Relaxed structures from a DFT study of these cases:
- a Si dangling bond (backed by two Si and one O) with P in place of the Si near the interface of HfO2/SiO2 on Si(001)
- a Si dangling bond (backed by two Si and one O) near the interface of HfO2/SiO2 on Si(001)

They can include metastable forms and reference structures, such as a clean host or a free molecule. Learned potentials proposed many of the starting structures, and made any amorphous part.

A periodic cell (H3Hf33O130PSi121, charge -2), relaxed in r2SCAN:
288
Lattice="10.8885 0 0 0 10.8885 0 1.0762 -0.3654 37.9438" pbc="T T T"
O 2.876 2.699 0.121
O 8.305 8.119 0.182
Si 4.04 3.841 0.298
Si 9.457 9.268 0.276
P 4.196 9.457 0.339
Si 1.636 1.677 0.423
Si 2.05 7.093 0.409
Si 7.168 6.999 0.506
Si 7.521 1.799 0.583
Si 9.189 3.569 0.626
Si 0.249 8.15 1.546
Si 2.881 10.854 1.626
Si 8.485 0.017 1.723
Si 5.683 2.775 1.659
Si 3.034 5.457 1.722
Si 5.566 8.228 1.741
Si 0.126 2.726 1.847
Si 8.29 5.392 1.793
Si 4.285 1.358 2.975
Si 9.783 6.786 2.994
Si 1.53 9.517 3.018
Si 7.019 9.572 3.043
Si 1.562 4.144 3.068
Si 4.335 6.8 3.144
Si 9.79 1.285 3.204
Si 6.926 4.104 3.167
Si 5.635 0.023 4.391
Si 2.929 2.723 4.361
Si 8.35 2.701 4.425
Si 0.211 5.478 4.43
Si 2.903 8.175 4.392
Si 8.397 8.156 4.351
Si 5.645 5.468 4.534
Si 0.263 10.829 4.495
Si 1.613 1.365 5.788
Si 6.99 1.362 5.781
Si 4.252 4.068 5.793
Si 9.73 4.081 5.769
Si 1.563 6.83 5.783
Si 7.061 6.832 5.804
Si 4.282 9.533 5.763
Si 9.732 9.486 5.787
Si 8.364 -0.01 7.097
Si 0.215 2.722 7.115
Si 5.641 2.721 7.123
Si 8.395 5.442 7.149
Si 2.909 5.458 7.117
Si 11.09 8.147 7.149
Si 5.662 8.184 7.124
Si 2.953 0.01 7.15
Si 4.316 1.373 8.514
Si 9.717 1.355 8.461
Si 1.561 4.107 8.48
Si 7 4.076 8.485
Si 4.292 6.801 8.477
Si 9.742 6.8 8.528
Si 1.569 9.518 8.487
Si 7.028 9.541 8.491
Si 5.695 0.016 9.85
Si 11.056 -0.027 9.804
Si 8.349 2.702 9.827
Si 2.954 2.777 9.813
Si 5.647 5.44 9.838
Si 2.953 8.171 9.833
Si 11.098 5.435 9.865
Si 8.366 8.171 9.855
Si 1.563 1.372 11.052
Si 9.684 4.076 11.178
Si 1.587 6.815 11.2
Si 6.989 6.809 11.202
Si 4.356 9.524 11.182
Si 9.705 9.533 11.246
Si 7.031 1.353 11.267
Si 4.317 4.098 11.252
Si 2.967 0.078 12.371
Si 11.062 2.646 12.401
Si 8.34 5.455 12.542
Si 5.678 2.724 12.627
Si 2.967 5.508 12.58
Si 5.68 8.171 12.605
Si 11.109 8.171 12.552
Si 8.333 -0.046 12.671
Si 1.528 4.032 13.685
Si 1.669 9.604 13.725
Si 4.275 1.31 13.901
Si 9.788 1.32 13.905
Si 9.73 6.809 13.905
Si 7.015 4.117 14.001
Si 4.252 6.915 14.029
Si 7.005 9.472 14.129
Si 2.622 2.512 15.037
Si 10.933 5.174 15.039
Si 0.561 0.183 15.14
Si 8.73 2.969 15.156
Si 3.282 8.773 15.194
Si 5.092 10.395 15.202
Si 5.854 5.76 15.283
Si 8.242 7.837 15.432
O 1.57 1.388 15.604
O 9.843 4.081 15.673
O 7.061 6.758 15.762
H 0.832 5.801 16.127
O 3.058 3.322 16.389
O 8.173 2.197 16.496
H 5.368 -0.06 16.605
O 11.202 10.255 16.556
O 5.127 5.393 16.706
O 2.497 8.656 16.677
O 8.912 8.092 16.934
Si 1.29 9.367 17.516
Si 2.594 3.378 17.932
O 6.473 3.537 17.918
Si 7.865 2.713 17.992
O 10.037 5.916 17.989
O 1.07 3.974 18.073
Si 5.314 4.646 18.11
Si 9.791 7.509 18.171
O 11.228 8.252 18.215
O 9.225 3.47 18.498
O 2.684 1.899 18.562
O 3.824 4.211 18.623
Si 10.503 4.494 18.63
O 1.963 10.26 18.696
O 7.473 1.489 18.952
O 5.938 5.573 19.291
Si 2.076 0.763 19.519
O 9.015 7.746 19.616
O 0.576 1.287 19.894
O 6.677 10.07 19.976
Si 7.546 0.543 20.244
O 10.723 4.74 20.209
O 9.142 0.251 20.438
Si 6.385 5.186 20.8
O 2.938 0.596 20.874
Si 10.397 1.037 21.054
O 7.83 4.531 21.079
Si 9.204 7.991 21.21
Hf 6.002 8.799 21.302
O 5.285 4.156 21.441
O 6.382 6.657 21.509
O 7.093 1.213 21.635
O 10.372 8.951 21.588
O 3.258 5.759 21.678
Hf 9.723 4.469 21.819
O 10.034 2.421 21.897
O 4.146 8.234 21.869
O 7.862 8.567 22.04
O 9.325 6.581 22.069
O 2.849 3.151 22.174
Si 3.894 4.366 22.204
O 1.551 7.696 22.158
O 11.043 0.283 22.339
Si 3.018 7.191 22.374
O 5.421 10.266 22.567
Hf 3.154 1.045 22.794
O 11.29 4.815 23.146
Hf 0.696 9.24 23.125
Hf 7.584 6.641 23.326
O 2.588 9.961 23.278
Hf 6.599 0.853 23.526
O 4.928 1.963 23.556
O 1.584 1.819 23.737
O 6.466 5.017 23.825
O 3.848 4.596 23.864
Hf 10.435 1.547 23.959
O 8.413 1.996 24.001
O 8.857 4.876 23.951
O 3.351 7.215 24.047
O 5.883 7.624 24.034
Hf 4.441 9.211 24.127
Hf 1.846 3.829 24.181
Hf 10.43 6.04 24.732
O 11.461 7.838 24.662
O 10.64 10.611 24.738
O 8.729 7.464 24.781
O 6.213 10.157 24.896
O 3.714 0.348 25.04
Hf 7.495 3.614 25.013
Hf 5.041 5.939 24.992
O 10.994 3.082 25.263
O 6.58 1.687 25.537
O 1.38 5.493 25.464
Hf 4.525 2.213 25.683
O 2.7 3.03 25.921
O 5.585 4.03 25.948
Hf 2.153 7.33 26.018
O 3.715 8.779 26.03
O 6.697 6.295 26.325
O 3.757 6.038 26.515
O 8.596 9.792 26.522
O 9.795 6.015 26.609
Hf 6.789 -0.224 26.76
Hf 8.297 7.613 26.779
Hf 10.515 10.431 26.793
O 1.454 0.789 26.86
O 7.996 3.776 26.903
O 1.278 9.134 26.87
Hf 3.029 10.492 26.896
O 9.925 1.467 27.039
Hf 0.939 2.728 27.165
O 4.712 0.914 27.343
O 6.511 8.821 27.562
Hf 6.508 4.936 27.891
O 9.974 7.969 28.016
O 1.94 6.918 28.075
O 7.27 1.154 28.191
O 10.385 3.933 28.206
O 2.231 3.816 28.333
Hf 8.873 2.512 28.375
O 4.891 3.728 28.493
Hf 3.387 5.487 28.507
O 8.025 6.191 28.548
Hf 9.957 5.875 28.747
O 5.227 6.42 28.85
O 2.766 9.74 28.868
O 10.618 10.352 28.879
Hf 0.835 8.53 28.98
Hf 5.591 1.906 29.183
O 0.922 1.889 29.355
O 7.297 3.491 29.399
Hf 5.772 8.351 29.387
O 5.411 10.509 29.651
O 3.724 1.529 29.883
O 11.062 6.957 30.114
Hf 2.355 2.993 30.209
O 9.275 1.897 30.271
O 2.896 5.139 30.393
O 7.384 8.224 30.374
Hf 3.607 10.387 30.514
Hf 10.898 0.509 30.587
O 9.541 4.676 30.755
O 4.408 8.497 30.886
O 0.917 9.379 30.89
O 5.85 2.52 31.233
Hf 7.925 3.261 31.392
O 1.945 0.879 31.6
O 1.058 3.701 31.67
Si 7.715 8.421 31.943
Si 10.578 4.516 31.976
O 3.508 3.401 32.072
O 7.069 4.945 32.072
O 9.176 7.86 32.202
Hf 11.169 7.885 32.15
O 9.881 0.114 32.279
O 2.399 7.229 32.26
O 7.466 9.97 32.313
Si 4.836 2.615 32.514
Hf 2.518 5.202 32.48
O 7.808 1.724 32.623
O 11.241 5.831 32.63
O 3.205 9.855 32.687
O 6.506 7.606 32.76
Si 8.409 0.266 32.929
O 4.259 1.129 32.87
O 4.728 5.964 32.947
Si 2.744 0.492 32.99
Hf 4.061 7.975 32.956
O 9.765 3.608 33.084
Si 6.379 5.952 33.098
O 5.441 3.322 33.852
O 11.189 8.733 33.938
O 1.92 0.789 34.308
O 2.459 5.237 34.439
O 8.263 0.08 34.547
O 7.192 5.843 34.505
Si 9.983 3.446 34.751
O 3.417 7.664 34.807
O 11.511 2.885 35.08
O 9.259 7.468 35.236
O 3.484 2.544 35.317
O 8.783 2.514 35.255
O 9.633 4.92 35.3
Si 5.112 2.8 35.387
Si 10.75 8.149 35.375
O 6.198 1.572 35.514
Si 1.958 1.95 35.458
Si 8.48 6.069 35.491
Si 2.459 6.497 35.458
Si 7.81 1.245 35.577
O 11.828 6.995 35.725
O 5.435 3.804 36.626
O 10.798 9.226 36.613
O 1.886 1.24 36.907
O 2.919 5.97 36.918
O 7.842 6.015 36.977
O 8.161 0.787 37.069
H 10.735 3.619 37.23
O 4.16 7.937 37.905

A periodic cell (H3Hf33O130PSi121), relaxed in r2SCAN:
288
Lattice="10.8885 0 0 0 10.8885 0 1.0762 -0.3654 37.9438" pbc="T T T"
O 2.874 2.705 0.142
O 8.298 8.131 0.2
Si 4.039 3.846 0.277
Si 9.454 9.276 0.252
P 4.185 9.461 0.306
Si 1.627 1.683 0.402
Si 2.042 7.091 0.38
Si 7.52 1.804 0.548
Si 7.162 7.003 0.48
Si 9.192 3.584 0.59
Si 0.246 8.156 1.525
Si 5.683 2.778 1.639
Si 2.881 10.858 1.607
Si 8.481 0.027 1.703
Si 3.031 5.464 1.704
Si 5.558 8.239 1.717
Si 0.117 2.739 1.829
Si 8.291 5.397 1.774
Si 4.284 1.361 2.954
Si 1.558 4.152 3.045
Si 9.782 6.792 2.972
Si 1.529 9.521 2.998
Si 7.013 9.58 3.017
Si 6.93 4.104 3.145
Si 4.333 6.807 3.12
Si 9.782 1.296 3.183
Si 2.927 2.729 4.347
Si 8.392 8.164 4.336
Si 5.63 0.026 4.38
Si 8.349 2.707 4.43
Si 0.209 5.484 4.418
Si 2.904 8.18 4.387
Si 5.646 5.468 4.518
Si 0.254 10.838 4.481
Si 1.607 1.371 5.774
Si 6.982 1.363 5.774
Si 4.248 4.075 5.779
Si 9.733 4.091 5.764
Si 1.558 6.835 5.774
Si 7.057 6.837 5.789
Si 4.282 9.539 5.755
Si 9.725 9.495 5.773
Si 2.949 0.017 7.15
Si 8.36 -0.006 7.104
Si 0.214 2.727 7.12
Si 5.633 2.729 7.126
Si 2.907 5.462 7.121
Si 5.661 8.188 7.127
Si 11.083 8.156 7.148
Si 8.391 5.45 7.151
Si 4.312 1.378 8.515
Si 9.716 1.358 8.466
Si 1.56 4.111 8.486
Si 6.996 4.082 8.487
Si 4.291 6.804 8.48
Si 9.739 6.806 8.53
Si 1.563 9.526 8.486
Si 7.025 9.545 8.497
Si 11.054 -0.023 9.823
Si 8.345 2.706 9.842
Si 2.953 2.781 9.832
Si 2.946 8.177 9.845
Si 5.691 0.023 9.862
Si 5.646 5.444 9.855
Si 11.095 5.441 9.879
Si 8.364 8.175 9.874
Si 1.56 1.377 11.07
Si 9.68 4.082 11.191
Si 1.583 6.819 11.213
Si 6.985 6.814 11.221
Si 4.349 9.534 11.192
Si 7.025 1.358 11.282
Si 4.315 4.103 11.27
Si 9.704 9.535 11.264
Si 2.964 0.083 12.402
Si 11.058 2.654 12.43
Si 2.962 5.514 12.603
Si 8.337 5.459 12.575
Si 5.676 8.181 12.63
Si 11.108 8.172 12.578
Si 8.327 -0.039 12.695
Si 5.676 2.727 12.657
Si 1.526 4.039 13.71
Si 1.666 9.606 13.75
Si 4.277 1.31 13.932
Si 9.784 1.324 13.928
Si 9.731 6.814 13.934
Si 7.01 4.119 14.032
Si 4.25 6.918 14.049
Si 6.999 9.481 14.156
Si 2.622 2.518 15.068
Si 10.937 5.181 15.075
Si 0.556 0.184 15.169
Si 8.727 2.966 15.192
Si 3.276 8.772 15.227
Si 5.092 10.4 15.244
Si 5.846 5.766 15.314
Si 8.239 7.846 15.463
O 1.566 1.391 15.615
O 9.844 4.082 15.683
O 7.058 6.764 15.769
H 0.841 5.808 16.156
O 3.051 3.338 16.405
O 8.178 2.187 16.52
H 5.367 -0.055 16.645
O 11.196 10.249 16.57
O 5.103 5.416 16.723
O 2.487 8.653 16.694
O 8.908 8.103 16.951
Si 1.281 9.364 17.543
O 6.473 3.56 17.885
Si 7.855 2.725 18.013
Si 2.586 3.388 17.955
O 10.025 5.919 17.986
O 1.063 3.983 18.078
Si 5.308 4.656 18.125
Si 9.782 7.51 18.195
O 11.221 8.248 18.231
O 9.22 3.479 18.506
O 2.677 1.902 18.561
O 3.822 4.215 18.638
Si 10.497 4.503 18.646
O 1.961 10.265 18.702
O 7.438 1.516 18.975
O 5.943 5.58 19.295
Si 2.067 0.771 19.525
O 9.001 7.749 19.627
O 0.567 1.295 19.891
O 6.666 10.084 19.986
O 10.723 4.76 20.216
Si 7.532 0.558 20.259
O 9.129 0.273 20.436
Si 6.386 5.199 20.809
O 2.934 0.598 20.874
Si 10.39 1.049 21.055
O 7.831 4.543 21.081
Si 9.198 8.004 21.221
Hf 5.998 8.814 21.317
O 5.284 4.167 21.441
O 6.383 6.674 21.509
O 10.369 8.966 21.58
O 7.08 1.223 21.652
O 3.254 5.771 21.665
Hf 9.719 4.48 21.828
O 10.031 2.433 21.899
O 4.145 8.245 21.881
O 9.323 6.595 22.077
O 7.859 8.585 22.053
O 2.85 3.157 22.17
Si 3.889 4.378 22.195
O 1.548 7.708 22.152
O 11.042 0.294 22.336
Si 3.013 7.198 22.371
O 5.39 10.293 22.578
Hf 3.148 1.048 22.788
O 11.293 4.828 23.145
Hf 0.691 9.247 23.122
Hf 7.583 6.651 23.332
O 2.583 9.969 23.287
Hf 6.578 0.864 23.538
O 4.903 1.973 23.583
O 1.59 1.826 23.735
O 6.47 5.024 23.82
O 3.84 4.614 23.853
O 8.86 4.88 23.95
Hf 10.435 1.554 23.958
O 8.409 1.997 24.007
O 3.346 7.221 24.046
O 5.88 7.631 24.037
Hf 4.437 9.209 24.126
Hf 1.845 3.841 24.174
Hf 10.43 6.046 24.733
O 11.462 7.842 24.659
O 10.634 10.616 24.732
O 8.73 7.467 24.787
O 6.22 10.161 24.892
Hf 7.504 3.622 25.012
Hf 5.04 5.939 24.985
O 3.716 0.35 25.055
O 10.999 3.087 25.259
O 6.581 1.686 25.546
O 1.38 5.494 25.467
Hf 4.541 2.214 25.719
O 2.716 3.024 25.901
O 5.588 4.026 25.93
Hf 2.156 7.33 26.01
O 3.715 8.786 26.029
O 6.7 6.287 26.323
O 3.76 6.037 26.509
O 8.604 9.783 26.522
O 9.79 6.009 26.608
Hf 6.82 -0.231 26.756
O 1.455 0.789 26.848
Hf 8.299 7.6 26.782
Hf 10.522 10.435 26.787
O 7.996 3.771 26.904
O 1.28 9.133 26.866
Hf 3.02 10.488 26.901
O 9.924 1.467 27.032
Hf 0.94 2.729 27.159
O 4.689 0.905 27.35
O 6.495 8.83 27.554
Hf 6.509 4.929 27.891
O 9.973 7.958 28.02
O 1.944 6.917 28.07
O 7.265 1.147 28.189
O 10.389 3.928 28.202
O 2.24 3.806 28.32
Hf 8.876 2.509 28.375
O 4.905 3.684 28.455
Hf 3.379 5.486 28.496
O 8.024 6.185 28.548
Hf 9.956 5.868 28.751
O 5.225 6.403 28.847
O 2.771 9.735 28.862
O 10.62 10.347 28.871
Hf 0.834 8.526 28.975
Hf 5.597 1.894 29.203
O 0.924 1.883 29.345
O 7.3 3.484 29.402
Hf 5.767 8.343 29.385
O 5.41 10.502 29.656
O 3.727 1.524 29.895
O 11.069 6.95 30.113
Hf 2.355 2.986 30.203
O 9.278 1.893 30.27
O 2.903 5.128 30.383
O 7.383 8.217 30.363
Hf 3.605 10.38 30.515
Hf 10.899 0.504 30.581
O 9.541 4.677 30.745
O 4.404 8.487 30.881
O 0.923 9.376 30.882
O 5.852 2.513 31.236
Hf 7.93 3.258 31.392
O 1.942 0.876 31.6
O 1.058 3.702 31.66
Si 7.713 8.417 31.932
Si 10.579 4.517 31.965
O 3.505 3.397 32.07
O 7.068 4.94 32.068
Hf 11.168 7.881 32.137
O 9.175 7.857 32.197
O 9.882 0.104 32.272
O 2.398 7.226 32.253
O 7.462 9.966 32.301
Si 4.832 2.61 32.511
Hf 2.519 5.2 32.467
O 7.811 1.72 32.625
O 11.239 5.829 32.627
O 6.503 7.602 32.749
O 3.206 9.852 32.685
Si 8.409 0.258 32.916
O 4.257 1.128 32.881
O 4.724 5.959 32.942
Hf 4.061 7.971 32.947
Si 2.743 0.488 32.986
O 9.763 3.607 33.071
Si 6.375 5.95 33.086
O 5.44 3.323 33.846
O 11.197 8.727 33.93
O 1.919 0.784 34.307
O 2.449 5.229 34.431
O 8.262 0.071 34.538
O 7.188 5.843 34.497
Si 9.98 3.444 34.732
O 3.416 7.658 34.804
O 11.507 2.887 35.075
O 9.261 7.468 35.237
O 3.483 2.543 35.326
O 8.784 2.514 35.252
O 9.632 4.917 35.292
Si 1.954 1.955 35.441
Si 5.11 2.798 35.372
Si 2.455 6.492 35.44
Si 10.754 8.146 35.36
O 6.197 1.573 35.516
Si 8.48 6.067 35.469
Si 7.808 1.243 35.553
O 11.83 6.998 35.739
O 5.432 3.804 36.618
O 10.792 9.23 36.6
O 1.875 1.251 36.901
O 2.919 5.957 36.904
O 7.845 6.014 36.963
O 8.16 0.783 37.051
H 10.754 3.643 37.206
O 4.148 7.942 37.894

A periodic cell (H3Hf33O130PSi121, charge +2), relaxed in r2SCAN:
288
Lattice="10.8885 0 0 0 10.8885 0 1.0762 -0.3654 37.9438" pbc="T T T"
O 2.866 2.718 0.189
Si 4.034 3.854 0.249
O 8.296 8.143 0.245
Si 9.452 9.282 0.223
Si 2.045 7.091 0.342
P 4.186 9.468 0.28
Si 1.617 1.69 0.381
Si 7.525 1.813 0.511
Si 7.16 7.003 0.459
Si 9.199 3.597 0.562
Si 0.249 8.158 1.528
Si 5.688 2.783 1.64
Si 2.885 10.866 1.597
Si 8.478 0.039 1.701
Si 3.027 5.47 1.707
Si 5.557 8.251 1.708
Si 0.108 2.747 1.826
Si 8.296 5.397 1.768
Si 4.285 1.367 2.937
Si 1.556 4.154 3.03
Si 9.783 6.795 2.955
Si 1.532 9.529 2.983
Si 7.014 9.585 3
Si 6.931 4.11 3.136
Si 4.331 6.817 3.105
Si 9.778 1.305 3.174
Si 2.928 2.731 4.35
Si 8.391 8.169 4.337
Si 5.633 0.034 4.379
Si 8.349 2.716 4.439
Si 0.207 5.487 4.42
Si 2.904 8.191 4.392
Si 5.64 5.472 4.515
Si 0.253 10.84 4.479
Si 4.284 9.549 5.747
Si 1.602 1.374 5.766
Si 6.981 1.367 5.769
Si 4.248 4.08 5.773
Si 9.733 4.098 5.761
Si 1.558 6.838 5.765
Si 7.053 6.84 5.778
Si 9.725 9.499 5.765
Si 8.359 -0.004 7.112
Si 0.214 2.73 7.129
Si 5.631 2.734 7.135
Si 2.906 5.465 7.129
Si 5.66 8.193 7.133
Si 2.947 0.022 7.156
Si 8.386 5.456 7.157
Si 11.081 8.161 7.154
Si 4.308 1.383 8.514
Si 9.713 1.362 8.465
Si 1.559 4.114 8.486
Si 6.994 4.087 8.487
Si 4.291 6.809 8.477
Si 9.735 6.812 8.527
Si 1.563 9.53 8.482
Si 7.022 9.546 8.496
Si 11.051 -0.021 9.835
Si 2.949 2.784 9.847
Si 5.687 0.027 9.874
Si 8.342 2.708 9.858
Si 5.643 5.448 9.869
Si 11.093 5.447 9.887
Si 2.945 8.181 9.856
Si 8.36 8.176 9.887
Si 1.558 1.375 11.074
Si 9.679 4.088 11.192
Si 1.58 6.824 11.213
Si 6.982 6.817 11.227
Si 4.35 9.532 11.193
Si 7.02 1.359 11.288
Si 4.313 4.105 11.276
Si 9.699 9.538 11.267
Si 2.961 0.084 12.425
Si 11.057 2.656 12.451
Si 2.957 5.518 12.616
Si 8.334 5.457 12.601
Si 11.103 8.171 12.592
Si 8.321 -0.041 12.709
Si 5.672 2.729 12.676
Si 5.675 8.184 12.651
Si 1.521 4.049 13.715
Si 1.664 9.598 13.753
Si 4.276 1.311 13.946
Si 9.78 1.319 13.928
Si 9.731 6.813 13.943
Si 7.006 4.116 14.043
Si 4.24 6.925 14.052
Si 6.995 9.485 14.169
Si 2.614 2.529 15.092
Si 10.941 5.185 15.106
Si 0.551 0.176 15.194
Si 8.724 2.954 15.223
Si 5.834 5.766 15.344
Si 3.268 8.776 15.257
Si 5.094 10.41 15.272
Si 8.243 7.846 15.491
O 1.555 1.393 15.597
O 9.844 4.076 15.666
O 7.056 6.764 15.747
H 0.851 5.812 16.177
O 3.037 3.351 16.412
O 8.176 2.168 16.53
O 11.196 10.232 16.572
H 5.384 -0.043 16.666
O 5.08 5.435 16.734
O 2.476 8.645 16.701
O 8.91 8.102 16.958
Si 1.275 9.356 17.575
O 6.47 3.576 17.823
Si 7.838 2.728 18.029
Si 2.574 3.389 17.977
O 10.018 5.911 17.964
O 1.051 3.987 18.07
Si 5.305 4.657 18.139
Si 9.776 7.496 18.219
O 11.217 8.234 18.233
O 2.666 1.893 18.545
O 9.212 3.48 18.488
O 3.819 4.212 18.64
Si 10.486 4.504 18.662
O 1.963 10.27 18.702
O 7.388 1.536 18.985
O 5.955 5.573 19.291
Si 2.067 0.775 19.542
O 8.986 7.737 19.628
O 0.566 1.297 19.887
O 6.657 10.084 19.977
O 10.714 4.772 20.218
Si 7.518 0.557 20.262
O 9.124 0.292 20.391
Si 6.39 5.204 20.819
O 2.942 0.6 20.873
Si 10.377 1.054 21.048
O 7.833 4.539 21.065
Si 9.192 8.009 21.228
Hf 5.991 8.824 21.329
O 5.283 4.171 21.433
O 6.39 6.682 21.501
O 10.375 8.968 21.546
O 7.085 1.214 21.658
O 3.251 5.77 21.655
Hf 9.711 4.482 21.845
O 10.022 2.44 21.885
O 4.139 8.244 21.857
O 9.316 6.6 22.076
O 1.544 7.708 22.139
O 7.86 8.599 22.055
O 2.853 3.154 22.163
Si 3.887 4.38 22.193
O 11.014 0.292 22.328
Si 3.009 7.199 22.36
O 5.373 10.305 22.579
Hf 3.154 1.05 22.799
O 11.292 4.833 23.139
Hf 0.686 9.245 23.11
Hf 7.58 6.665 23.339
O 2.573 9.97 23.278
Hf 6.575 0.865 23.548
O 4.905 1.983 23.588
O 1.582 1.826 23.722
O 3.836 4.619 23.847
O 6.468 5.033 23.811
O 8.858 4.882 23.939
Hf 10.428 1.553 23.956
O 8.404 2.003 24.002
O 3.343 7.227 24.035
O 5.873 7.642 24.024
Hf 4.425 9.214 24.127
Hf 1.842 3.842 24.169
O 11.459 7.842 24.648
Hf 10.429 6.047 24.732
O 10.632 10.615 24.726
O 8.732 7.472 24.785
O 6.212 10.162 24.892
O 3.708 0.355 25.043
Hf 7.498 3.626 25.007
Hf 5.035 5.944 24.976
O 10.995 3.091 25.25
O 6.579 1.687 25.549
O 1.377 5.495 25.462
Hf 4.54 2.222 25.722
O 2.711 3.025 25.893
O 5.584 4.031 25.921
Hf 2.15 7.333 26.001
O 3.709 8.789 26.025
O 6.697 6.288 26.312
O 3.756 6.042 26.502
O 8.598 9.784 26.517
O 9.786 6.007 26.605
Hf 6.815 -0.234 26.756
O 1.448 0.793 26.844
Hf 8.294 7.603 26.779
Hf 10.516 10.437 26.778
O 7.99 3.772 26.9
O 1.272 9.134 26.858
Hf 3.012 10.492 26.893
O 9.918 1.47 27.021
Hf 0.931 2.732 27.147
O 4.681 0.905 27.346
O 6.496 8.822 27.549
Hf 6.502 4.931 27.881
O 9.968 7.955 28.017
O 1.931 6.913 28.062
O 7.26 1.143 28.189
O 10.382 3.926 28.202
O 2.234 3.804 28.316
Hf 8.868 2.507 28.365
O 4.898 3.676 28.441
Hf 3.37 5.487 28.482
O 8.017 6.182 28.543
Hf 9.949 5.868 28.74
O 5.217 6.399 28.841
O 2.763 9.729 28.85
O 10.613 10.347 28.865
Hf 0.829 8.526 28.962
Hf 5.59 1.891 29.189
O 0.917 1.881 29.346
O 7.289 3.481 29.396
Hf 5.767 8.336 29.376
O 5.398 10.487 29.642
O 3.724 1.518 29.899
O 11.059 6.954 30.114
Hf 2.351 2.982 30.192
O 9.266 1.891 30.268
O 2.897 5.131 30.377
O 7.382 8.215 30.361
Hf 3.594 10.371 30.499
Hf 10.892 0.503 30.57
O 9.531 4.671 30.749
O 4.4 8.478 30.88
O 0.927 9.377 30.874
O 5.852 2.501 31.233
Hf 7.923 3.252 31.375
O 1.938 0.876 31.601
O 1.057 3.703 31.656
Si 7.708 8.423 31.927
Si 10.577 4.517 31.959
O 3.504 3.399 32.064
O 7.068 4.934 32.071
Hf 11.16 7.878 32.108
O 9.168 7.867 32.211
O 9.88 0.1 32.27
O 2.392 7.227 32.254
O 7.451 9.971 32.3
Hf 2.514 5.202 32.442
Si 4.828 2.609 32.498
O 7.814 1.73 32.645
O 11.232 5.829 32.625
O 6.499 7.604 32.748
O 3.212 9.854 32.687
Si 8.406 0.259 32.903
O 4.252 1.14 32.909
O 4.72 5.958 32.942
Hf 4.061 7.973 32.925
Si 2.742 0.488 32.979
O 9.772 3.605 33.078
Si 6.37 5.952 33.074
O 5.435 3.328 33.839
O 11.211 8.718 33.923
O 1.92 0.784 34.309
O 2.436 5.22 34.425
O 8.264 0.066 34.535
O 7.184 5.845 34.495
Si 9.982 3.446 34.722
O 3.42 7.659 34.808
O 11.505 2.891 35.098
O 8.797 2.514 35.278
Si 5.109 2.798 35.348
O 9.631 4.912 35.307
O 9.266 7.468 35.258
Si 10.764 8.137 35.338
Si 1.953 1.958 35.425
O 3.484 2.543 35.358
Si 8.48 6.065 35.447
Si 2.456 6.491 35.41
Si 7.81 1.245 35.529
O 6.199 1.583 35.528
O 11.84 7.006 35.77
O 5.427 3.805 36.612
O 10.787 9.232 36.592
O 1.869 1.256 36.901
O 2.926 5.947 36.891
O 8.148 0.775 37.044
O 7.845 6.018 36.959
H 10.793 3.684 37.203
O 4.149 7.949 37.905
